Relaxed structures: Mo0.75W0.25Se2 on GaS

In the stack, the two sheets are strained by up to about 3% to share a cell.

The stack (Ga26Mo12S26Se32W4), relaxed in r2SCAN+rVV10:
100
Lattice="13.0605 0 0 -6.5302 11.3107 0 0 0 25.4328" pbc="T T F"
S 7.537 0.288 7.023
S 4.021 1.159 7.024
S 0.502 2.029 7.023
S 10.045 2.902 7.024
S 6.53 3.77 7.023
S 3.011 4.639 7.023
S -0.499 5.513 7.024
S 9.043 6.384 7.022
S 5.525 7.249 7.023
S 2.006 8.122 7.024
S -1.506 8.987 7.024
S -5.024 9.861 7.022
S 4.522 10.731 7.022
Ga 0 -0.001 8.078
Ga 9.546 0.871 8.079
Ga 6.032 1.739 8.078
Ga 2.511 2.607 8.079
Ga -1.004 3.483 8.078
Ga 8.538 4.355 8.078
Ga 5.021 5.218 8.078
Ga 1.508 6.09 8.081
Ga -2.01 6.96 8.082
Ga 7.533 7.832 8.079
Ga 4.017 8.699 8.079
Ga 0.503 9.571 8.082
Ga -3.012 10.438 8.079
Ga 9.541 0.871 10.518
Ga 6.031 1.74 10.518
Ga 2.516 2.608 10.517
Ga -1.006 3.486 10.517
Ga 8.537 4.355 10.517
Ga 5.024 5.22 10.517
Ga 1.509 6.092 10.522
Ga -2.009 6.963 10.522
Ga 7.533 7.829 10.519
Ga 4.015 8.697 10.521
Ga 0.503 9.57 10.524
Ga -3.011 10.436 10.52
Ga 6.528 11.308 10.515
S 7.533 0.291 11.578
S 4.02 1.154 11.572
S 0.505 2.029 11.558
S 10.046 2.907 11.568
S 6.531 3.771 11.576
S 3.018 4.637 11.573
S -0.495 5.514 11.574
S 9.042 6.383 11.578
S 5.523 7.249 11.577
S 2.008 8.124 11.582
S -1.507 8.986 11.582
S -5.028 9.855 11.568
S 4.515 10.734 11.566
Se 10.107 2.046 15.101
Se 0.307 2.056 15.111
Se 3.57 2.062 15.098
Se 6.84 2.054 15.089
Se -1.329 4.876 15.097
Se 1.935 4.884 15.094
Se 5.206 4.884 15.088
Se 8.473 4.879 15.086
Se -2.955 7.713 15.089
Se 0.306 7.709 15.088
Se 3.577 7.71 15.089
Se 6.845 7.713 15.092
Se -4.583 10.546 15.102
Se -1.321 10.543 15.086
Se 1.948 10.534 15.091
Se 5.217 10.537 15.101
Mo 0.309 0.168 16.78
Mo 3.582 0.171 16.772
Mo 6.838 0.167 16.766
Mo 10.111 0.163 16.774
W -1.326 2.996 16.779
Mo 1.941 3.006 16.777
W 5.208 3 16.768
Mo 8.472 3.001 16.768
Mo -2.962 5.823 16.768
Mo 0.31 5.823 16.77
Mo 3.57 5.823 16.767
Mo 6.845 5.822 16.765
W -4.585 8.655 16.77
Mo -1.323 8.66 16.765
W 1.942 8.651 16.767
Mo 5.21 8.656 16.771
Se 3.577 2.057 18.447
Se 6.84 2.054 18.443
Se 10.101 2.052 18.448
Se -1.326 4.886 18.448
Se 1.942 4.888 18.448
Se 5.208 4.884 18.442
Se 8.472 4.883 18.444
Se -2.953 7.711 18.443
Se 0.308 7.711 18.442
Se 3.575 7.709 18.443
Se 6.841 7.708 18.443
Se -4.584 10.537 18.45
Se -1.32 10.539 18.444
Se 1.941 10.535 18.445
Se 0.31 2.056 18.454
Se 5.208 10.535 18.451
